Relaxed structures from a DFT study of Ge2H6 adsorbed on hydroxylated α-Al2O3(0001), with 15.3 bridging OH per nm²

They can include metastable forms and reference structures, such as a clean host or a free molecule. Learned potentials proposed many of the starting structures, and made any amorphous part.

The free adsorbate (Ge2H6), relaxed in r2SCAN+rVV10:
8
Ge2H6
Ge -0.617 -0.981 -0.304
H 0.098 -1.736 -1.419
H -2.01 -0.604 -0.793
H -0.762 -1.912 0.894
Ge 0.617 0.981 0.304
H 0.76 1.913 -0.893
H 2.011 0.604 0.792
H -0.097 1.735 1.42

A slab (Al49Ge2H27O84), relaxed in r2SCAN+rVV10 with the first 35 atoms held:
162
Lattice="12.5758 0 0 -6.2879 10.891 0 0 0 28" pbc="T T F"
Al 0.001 0 5
Al 8.085 1.556 5
Al 3.594 3.112 5
Al -0.897 4.668 5
Al 7.187 6.224 5
Al 2.696 7.78 5
Al -1.796 9.335 5
O 11.002 0.59 5.137
O 1.299 1.069 5.137
O 3.871 1.453 5.137
O 6.511 2.146 5.137
O 9.383 2.625 5.137
O -0.621 3.009 5.137
O 2.019 3.702 5.137
O 4.892 4.181 5.137
O 7.464 4.565 5.137
O -2.472 5.258 5.137
O 0.401 5.737 5.137
O 2.972 6.121 5.137
O 5.612 6.814 5.137
O -4.091 7.293 5.137
O -1.519 7.677 5.137
O 1.121 8.369 5.137
O 3.994 8.848 5.137
O 6.565 9.233 5.137
O -3.37 9.925 5.137
O -0.498 10.404 5.137
O 2.074 10.789 5.137
Al 5.391 1.038 6.002
Al 0.899 2.594 6.002
Al 8.984 4.149 6.002
Al 4.492 5.705 6.002
Al 0.001 7.261 6.002
Al -4.49 8.817 6.002
Al 3.594 10.373 6.002
Al 2.696 0.519 6.28
Al 10.78 2.075 6.281
Al 6.289 3.631 6.281
Al 1.797 5.187 6.281
Al -2.694 6.742 6.281
Al 5.39 8.298 6.281
Al 0.899 9.854 6.281
O 4.275 0.066 7.28
O 6.789 0.559 7.278
O 9.597 0.933 7.279
O -0.216 1.621 7.28
O 2.297 2.115 7.278
O 5.106 2.489 7.279
O 7.869 3.177 7.28
O 10.382 3.671 7.278
O 0.615 4.045 7.279
O 3.377 4.733 7.28
O 5.891 5.227 7.278
O 8.7 5.6 7.279
O -1.114 6.289 7.281
O 1.399 6.783 7.279
O 4.208 7.157 7.279
O 6.971 7.845 7.28
O -3.092 8.339 7.278
O -0.283 8.712 7.279
O 2.478 9.4 7.281
O 4.992 9.894 7.278
O -4.775 10.268 7.278
Al -1.795 9.334 8.15
Al 8.085 1.555 8.15
Al 3.595 3.11 8.151
Al -0.897 4.667 8.151
Al 7.188 6.222 8.151
Al 2.697 7.778 8.152
Al -6.286 10.889 8.151
Al 5.387 1.038 8.611
Al 0.896 2.594 8.611
Al 8.98 4.15 8.611
Al 4.489 5.706 8.611
Al -0.002 7.263 8.613
Al -4.493 8.817 8.611
Al 3.59 10.374 8.611
O 8.359 0.119 9.466
O 11.185 0.478 9.468
O 1.112 0.965 9.466
O 3.868 1.677 9.463
O 6.694 2.034 9.466
O 9.197 2.52 9.465
O -0.622 3.233 9.464
O 2.203 3.59 9.468
O 4.705 4.076 9.466
O 7.462 4.788 9.463
O -2.288 5.145 9.469
O 0.214 5.633 9.466
O 2.97 6.344 9.462
O 5.797 6.701 9.466
O 8.299 7.188 9.466
O -1.521 7.9 9.463
O 1.304 8.258 9.474
O 3.805 8.745 9.468
O 6.564 9.456 9.461
O -3.187 9.814 9.466
O -0.685 10.3 9.464
Al 2.696 0.518 10.387
Al 10.781 2.074 10.386
Al 6.289 3.629 10.386
Al 1.798 5.186 10.385
Al -2.693 6.741 10.388
Al 5.392 8.296 10.385
Al 0.896 9.853 10.391
Al 12.554 0.02 10.722
Al 8.062 1.576 10.72
Al 3.571 3.132 10.722
Al -0.92 4.688 10.723
Al 7.165 6.243 10.722
Al 2.675 7.8 10.725
Al -1.82 9.355 10.719
O 6.934 0.446 11.604
H 4.822 0.601 11.646
O 9.603 1.1 11.567
O -0.423 1.54 11.629
O 2.446 1.999 11.61
O 5.112 2.655 11.568
O 7.661 3.096 11.629
O -2.044 3.554 11.611
O 0.622 4.212 11.568
O 3.172 4.654 11.627
O 6.039 5.111 11.609
H 3.926 5.268 11.646
O 8.706 5.766 11.568
O -1.322 6.209 11.629
O 1.554 6.664 11.612
O 4.217 7.319 11.564
O 6.764 7.764 11.628
O -2.944 8.223 11.609
O -0.281 8.882 11.569
O 2.277 9.321 11.644
O 5.141 9.776 11.604
H 3.027 9.942 11.643
O -4.768 10.434 11.567
O -2.219 10.877 11.627
H 0.331 2.154 11.651
H 8.413 3.712 11.651
H -0.571 6.826 11.656
H 7.516 8.379 11.651
H 7.301 0.178 12.449
H 2.841 1.713 12.436
H -1.645 3.268 12.436
H 6.433 4.828 12.437
H 1.965 6.363 12.426
H -2.548 7.941 12.437
H 5.528 9.489 12.434
H 9.763 1.373 12.47
H 5.278 2.916 12.473
H 0.785 4.476 12.473
H 8.871 6.027 12.473
H 4.396 7.566 12.471
H -0.143 9.172 12.472
H -4.602 10.688 12.473
H 1.087 7.655 14.156
H 3.926 10.838 14.172
H 4.533 8.45 14.339
H 0.489 10.045 14.317
Ge 1.347 8.936 14.931
Ge 3.665 9.554 14.945
H 0.859 8.749 16.367
H 4.135 9.752 16.384

A slab (Al49Ge2H27O84), relaxed in r2SCAN+rVV10 with the first 35 atoms held:
162
Lattice="12.5758 0 0 -6.2879 10.891 0 0 0 28" pbc="T T F"
Al 0.001 0 5
Al 8.085 1.556 5
Al 3.594 3.112 5
Al -0.897 4.668 5
Al 7.187 6.224 5
Al 2.696 7.78 5
Al -1.796 9.335 5
O 11.002 0.59 5.137
O 1.299 1.069 5.137
O 3.871 1.453 5.137
O 6.511 2.146 5.137
O 9.383 2.625 5.137
O -0.621 3.009 5.137
O 2.019 3.702 5.137
O 4.892 4.181 5.137
O 7.464 4.565 5.137
O -2.472 5.258 5.137
O 0.401 5.737 5.137
O 2.972 6.121 5.137
O 5.612 6.814 5.137
O -4.091 7.293 5.137
O -1.519 7.677 5.137
O 1.121 8.369 5.137
O 3.994 8.848 5.137
O 6.565 9.233 5.137
O -3.37 9.925 5.137
O -0.498 10.404 5.137
O 2.074 10.789 5.137
Al 5.391 1.038 6.002
Al 0.899 2.594 6.002
Al 8.984 4.149 6.002
Al 4.492 5.705 6.002
Al 0.001 7.261 6.002
Al -4.49 8.817 6.002
Al 3.594 10.373 6.002
Al 2.696 0.519 6.281
Al 10.78 2.075 6.281
Al 6.289 3.631 6.281
Al 1.797 5.187 6.281
Al -2.694 6.743 6.281
Al 5.39 8.299 6.281
Al 0.899 9.854 6.281
O 4.275 0.066 7.28
O 6.789 0.559 7.278
O 9.598 0.933 7.279
O -0.216 1.621 7.28
O 2.297 2.115 7.278
O 5.107 2.489 7.279
O 7.868 3.177 7.281
O 10.382 3.671 7.279
O 0.615 4.045 7.279
O 3.377 4.733 7.28
O 5.891 5.227 7.278
O 8.7 5.6 7.279
O -1.115 6.288 7.281
O 1.399 6.782 7.279
O 4.208 7.156 7.279
O 6.97 7.845 7.28
O -3.092 8.338 7.278
O -0.284 8.712 7.279
O 2.478 9.4 7.281
O 4.992 9.894 7.278
O -4.775 10.268 7.279
Al 8.086 1.555 8.152
Al 3.595 3.11 8.151
Al -0.897 4.666 8.151
Al 7.188 6.222 8.151
Al 2.696 7.778 8.151
Al -1.796 9.334 8.15
Al -6.287 10.889 8.151
Al 5.387 1.038 8.612
Al 0.896 2.594 8.611
Al 8.98 4.15 8.612
Al 4.489 5.705 8.611
Al -0.003 7.262 8.612
Al -4.494 8.818 8.611
Al 3.59 10.373 8.612
O 8.36 0.12 9.464
O 11.185 0.478 9.467
O 1.112 0.965 9.466
O 3.869 1.676 9.464
O 6.694 2.033 9.469
O 9.196 2.52 9.465
O -0.623 3.233 9.461
O 2.204 3.589 9.467
O 4.706 4.076 9.467
O 7.462 4.788 9.464
O -2.289 5.147 9.472
O 0.212 5.633 9.469
O 2.97 6.344 9.463
O 5.795 6.701 9.468
O 8.297 7.187 9.465
O -1.522 7.898 9.466
O 1.304 8.257 9.468
O 3.806 8.743 9.466
O 6.563 9.456 9.464
O -3.187 9.814 9.465
O -0.685 10.299 9.465
Al 2.696 0.517 10.387
Al 10.78 2.073 10.384
Al 6.29 3.629 10.388
Al 1.799 5.184 10.385
Al -2.696 6.742 10.39
Al 5.391 8.297 10.387
Al 0.899 9.852 10.387
Al 12.553 0.02 10.722
Al 8.062 1.575 10.723
Al 3.572 3.131 10.723
Al -0.919 4.686 10.722
Al 7.162 6.244 10.721
Al 2.673 7.8 10.722
Al -1.819 9.356 10.72
O 6.937 0.442 11.61
O 9.604 1.098 11.567
O -0.424 1.542 11.628
O 2.447 1.999 11.61
H 0.329 2.157 11.649
O 5.113 2.655 11.568
O 7.662 3.097 11.63
O -2.046 3.552 11.604
O 0.623 4.208 11.563
O 3.171 4.653 11.629
O 6.04 5.11 11.611
H 3.925 5.267 11.65
O 8.704 5.77 11.57
O -1.318 6.206 11.645
O 1.55 6.664 11.609
H -0.565 6.823 11.647
O 4.214 7.322 11.568
O 6.763 7.765 11.628
O -2.951 8.225 11.599
H 7.516 8.38 11.646
O -0.279 8.877 11.565
O 2.271 9.319 11.629
O 5.141 9.778 11.61
O -4.769 10.435 11.568
O -2.22 10.875 11.629
H 4.821 0.598 11.652
H 8.416 3.71 11.653
H 3.023 9.935 11.652
H 7.33 0.156 12.438
H 2.842 1.714 12.437
H -1.65 3.262 12.429
H 6.437 4.826 12.437
H 1.95 6.371 12.431
H -2.584 7.97 12.449
H 5.536 9.494 12.437
H 9.774 1.356 12.473
H 5.281 2.912 12.474
H 0.795 4.447 12.473
H 8.859 6.04 12.475
H 4.38 7.581 12.474
H -0.116 9.134 12.472
H -4.603 10.695 12.474
H 0.45 7.348 14.089
H 9.571 4.859 14.198
H -0.682 4.018 14.267
H -1.859 8.191 14.335
Ge -1.672 4.978 14.923
Ge -0.826 7.223 14.91
H -0.537 7.679 16.339
H -1.872 4.508 16.363

A slab (Al49Ge2H27O84), relaxed in r2SCAN+rVV10 with the first 35 atoms held:
162
Lattice="12.5758 0 0 -6.2879 10.891 0 0 0 28" pbc="T T F"
Al 0.001 0 5
Al 8.085 1.556 5
Al 3.594 3.112 5
Al -0.897 4.668 5
Al 7.187 6.224 5
Al 2.696 7.78 5
Al -1.796 9.335 5
O 11.002 0.59 5.137
O 1.299 1.069 5.137
O 3.871 1.453 5.137
O 6.511 2.146 5.137
O 9.383 2.625 5.137
O -0.621 3.009 5.137
O 2.019 3.702 5.137
O 4.892 4.181 5.137
O 7.464 4.565 5.137
O -2.472 5.258 5.137
O 0.401 5.737 5.137
O 2.972 6.121 5.137
O 5.612 6.814 5.137
O -4.091 7.293 5.137
O -1.519 7.677 5.137
O 1.121 8.369 5.137
O 3.994 8.848 5.137
O 6.565 9.233 5.137
O -3.37 9.925 5.137
O -0.498 10.404 5.137
O 2.074 10.789 5.137
Al 5.391 1.038 6.002
Al 0.899 2.594 6.002
Al 8.984 4.149 6.002
Al 4.492 5.705 6.002
Al 0.001 7.261 6.002
Al -4.49 8.817 6.002
Al 3.594 10.373 6.002
Al 2.696 0.519 6.281
Al 10.78 2.075 6.281
Al 6.289 3.631 6.281
Al 1.797 5.187 6.281
Al -2.694 6.743 6.281
Al 5.39 8.299 6.281
Al 0.899 9.854 6.281
O 4.275 0.066 7.28
O 6.789 0.559 7.278
O 9.598 0.933 7.279
O -0.216 1.621 7.28
O 2.297 2.115 7.278
O 5.107 2.489 7.279
O 7.868 3.177 7.281
O 10.382 3.671 7.279
O 0.615 4.045 7.279
O 3.377 4.733 7.28
O 5.891 5.227 7.278
O 8.7 5.6 7.279
O -1.115 6.289 7.281
O 1.399 6.782 7.279
O 4.208 7.156 7.279
O 6.97 7.845 7.28
O -3.092 8.338 7.278
O -0.284 8.712 7.279
O 2.478 9.4 7.28
O 4.992 9.894 7.278
O -4.775 10.268 7.279
Al 8.086 1.555 8.151
Al 3.595 3.11 8.151
Al -0.897 4.666 8.151
Al 7.188 6.222 8.151
Al 2.696 7.778 8.151
Al -1.796 9.334 8.15
Al -6.287 10.89 8.151
Al 5.387 1.038 8.612
Al 0.896 2.594 8.611
Al 8.98 4.151 8.612
Al 4.489 5.706 8.611
Al -0.003 7.262 8.612
Al -4.494 8.818 8.611
Al 3.59 10.373 8.611
O 8.36 0.12 9.464
O 11.185 0.478 9.467
O 1.112 0.965 9.466
O 3.869 1.677 9.464
O 6.694 2.034 9.469
O 9.196 2.52 9.465
O -0.623 3.233 9.461
O 2.204 3.59 9.467
O 4.706 4.076 9.466
O 7.462 4.788 9.464
O -2.289 5.147 9.472
O 0.212 5.633 9.469
O 2.971 6.344 9.463
O 5.795 6.701 9.468
O 8.297 7.188 9.465
O -1.522 7.898 9.465
O 1.305 8.257 9.468
O 3.807 8.744 9.466
O 6.563 9.456 9.463
O -3.187 9.815 9.465
O -0.685 10.299 9.465
Al 2.696 0.518 10.387
Al 10.78 2.073 10.384
Al 6.29 3.629 10.388
Al 1.799 5.184 10.385
Al -2.696 6.742 10.39
Al 5.391 8.297 10.387
Al 0.899 9.852 10.387
Al 12.553 0.021 10.722
Al 8.062 1.575 10.723
Al 3.572 3.131 10.722
Al -0.919 4.686 10.722
Al 7.162 6.244 10.721
Al 2.673 7.8 10.722
Al -1.819 9.356 10.72
O 6.937 0.442 11.61
O 9.604 1.099 11.567
O -0.424 1.542 11.627
O 2.447 1.999 11.61
H 0.329 2.157 11.649
O 5.113 2.655 11.568
O 7.662 3.097 11.63
O -2.045 3.552 11.604
O 0.623 4.209 11.563
O 3.171 4.653 11.628
O 6.04 5.111 11.611
H 3.925 5.267 11.65
O 8.704 5.771 11.57
O -1.318 6.207 11.644
O 1.55 6.664 11.609
H -0.565 6.824 11.647
O 4.214 7.322 11.568
O 6.763 7.766 11.628
O -2.951 8.225 11.598
H 7.516 8.381 11.646
O -0.278 8.877 11.564
O 2.271 9.319 11.629
O 5.141 9.779 11.61
O -4.769 10.435 11.568
O -2.22 10.875 11.629
H 4.821 0.598 11.651
H 8.416 3.71 11.653
H 3.023 9.935 11.652
H 7.33 0.156 12.438
H 2.842 1.714 12.437
H -1.648 3.26 12.428
H 6.437 4.826 12.437
H 1.951 6.371 12.431
H -2.584 7.97 12.449
H 5.536 9.494 12.437
H 9.773 1.357 12.473
H 5.281 2.912 12.474
H 0.794 4.45 12.473
H 8.858 6.042 12.475
H 4.381 7.581 12.473
H -0.115 9.132 12.472
H -4.602 10.695 12.473
H 0.444 7.336 14.088
H 9.566 4.847 14.201
H -0.686 4.005 14.273
H -1.865 8.18 14.334
Ge -1.677 4.967 14.927
Ge -0.831 7.213 14.91
H -0.541 7.67 16.338
H -1.876 4.5 16.368

A slab (Al49Ge2H27O84), relaxed in r2SCAN+rVV10 with the first 35 atoms held:
162
Lattice="12.5758 0 0 -6.2879 10.891 0 0 0 28" pbc="T T F"
Al 0.001 0 5
Al 8.085 1.556 5
Al 3.594 3.112 5
Al -0.897 4.668 5
Al 7.187 6.224 5
Al 2.696 7.78 5
Al -1.796 9.335 5
O 11.002 0.59 5.137
O 1.299 1.069 5.137
O 3.871 1.453 5.137
O 6.511 2.146 5.137
O 9.383 2.625 5.137
O -0.621 3.009 5.137
O 2.019 3.702 5.137
O 4.892 4.181 5.137
O 7.464 4.565 5.137
O -2.472 5.258 5.137
O 0.401 5.737 5.137
O 2.972 6.121 5.137
O 5.612 6.814 5.137
O -4.091 7.293 5.137
O -1.519 7.677 5.137
O 1.121 8.369 5.137
O 3.994 8.848 5.137
O 6.565 9.233 5.137
O -3.37 9.925 5.137
O -0.498 10.404 5.137
O 2.074 10.789 5.137
Al 5.391 1.038 6.002
Al 0.899 2.594 6.002
Al 8.984 4.149 6.002
Al 4.492 5.705 6.002
Al 0.001 7.261 6.002
Al -4.49 8.817 6.002
Al 3.594 10.373 6.002
Al 2.696 0.519 6.281
Al 10.78 2.075 6.281
Al 6.289 3.631 6.281
Al 1.797 5.187 6.281
Al -2.694 6.742 6.281
Al 5.39 8.298 6.281
Al 0.899 9.854 6.281
O 4.275 0.066 7.28
O 6.789 0.559 7.278
O 9.597 0.933 7.279
O -0.216 1.621 7.281
O 2.297 2.115 7.278
O 5.106 2.489 7.279
O 7.869 3.177 7.28
O 10.382 3.671 7.278
O 0.615 4.045 7.279
O 3.377 4.733 7.28
O 5.891 5.227 7.278
O 8.7 5.601 7.279
O -1.115 6.289 7.281
O 1.399 6.783 7.279
O 4.208 7.157 7.279
O 6.971 7.845 7.28
O -3.092 8.338 7.278
O -0.283 8.712 7.279
O 2.479 9.4 7.281
O 4.992 9.894 7.279
O -4.775 10.268 7.279
Al 8.085 1.555 8.15
Al 3.594 3.11 8.151
Al -0.897 4.667 8.151
Al 7.188 6.222 8.151
Al 2.696 7.778 8.151
Al -1.795 9.334 8.151
Al -6.287 10.889 8.151
Al 5.387 1.038 8.611
Al 0.895 2.594 8.611
Al 8.98 4.15 8.612
Al 4.489 5.706 8.611
Al -0.002 7.262 8.612
Al -4.493 8.817 8.611
Al 3.59 10.374 8.612
O 8.359 0.118 9.466
O 11.185 0.477 9.468
O 1.112 0.964 9.466
O 3.868 1.677 9.463
O 6.694 2.035 9.465
O 9.196 2.52 9.465
O -0.623 3.232 9.464
O 2.203 3.589 9.467
O 4.705 4.076 9.466
O 7.462 4.788 9.464
O -2.289 5.145 9.469
O 0.213 5.632 9.465
O 2.97 6.344 9.461
O 5.797 6.701 9.467
O 8.299 7.188 9.467
O -1.521 7.9 9.464
O 1.305 8.259 9.472
O 3.805 8.745 9.469
O 6.564 9.456 9.463
O -3.187 9.813 9.468
O -0.685 10.299 9.465
Al 2.696 0.518 10.387
Al 10.78 2.073 10.387
Al 6.289 3.629 10.387
Al 1.797 5.185 10.384
Al -2.693 6.741 10.388
Al 5.392 8.296 10.385
Al 0.897 9.853 10.39
Al 12.554 0.02 10.722
Al 8.062 1.576 10.72
Al 3.571 3.132 10.722
Al -0.92 4.687 10.723
Al 7.165 6.243 10.722
Al 2.674 7.798 10.722
Al -1.82 9.355 10.721
O 6.93 0.445 11.598
H 4.822 0.601 11.646
O 9.603 1.098 11.564
O -0.424 1.54 11.629
O 2.446 1.999 11.61
O 5.112 2.656 11.568
O 7.661 3.096 11.629
O -2.046 3.554 11.61
O 0.621 4.21 11.567
O 3.169 4.654 11.627
O 6.04 5.111 11.61
H 3.922 5.269 11.649
O 8.706 5.766 11.568
O -1.321 6.209 11.63
O 1.548 6.664 11.604
O 4.217 7.321 11.563
O 6.764 7.764 11.628
O -2.943 8.222 11.611
H 7.518 8.378 11.65
O -0.279 8.882 11.57
O 2.275 9.318 11.644
O 5.143 9.776 11.609
H 3.028 9.935 11.647
O -4.769 10.434 11.568
O -2.22 10.877 11.628
H 0.329 2.156 11.652
H 8.414 3.71 11.651
H -0.567 6.822 11.653
H 7.296 0.191 12.449
H 2.841 1.715 12.437
H -1.652 3.268 12.438
H 6.435 4.825 12.437
H 1.945 6.373 12.429
H -2.545 7.937 12.437
H 5.544 9.483 12.431
H 9.765 1.355 12.472
H 5.279 2.916 12.473
H 0.791 4.468 12.473
H 8.874 6.024 12.474
H 4.387 7.561 12.473
H -0.124 9.152 12.475
H -4.602 10.693 12.473
H 4.039 10.452 14.079
H 0.582 7.971 14.2
H 8.021 0.411 14.332
H 2.904 7.124 14.276
Ge 1.915 8.089 14.927
Ge 2.767 10.332 14.906
H 3.063 10.79 16.333
H 1.712 7.626 16.369
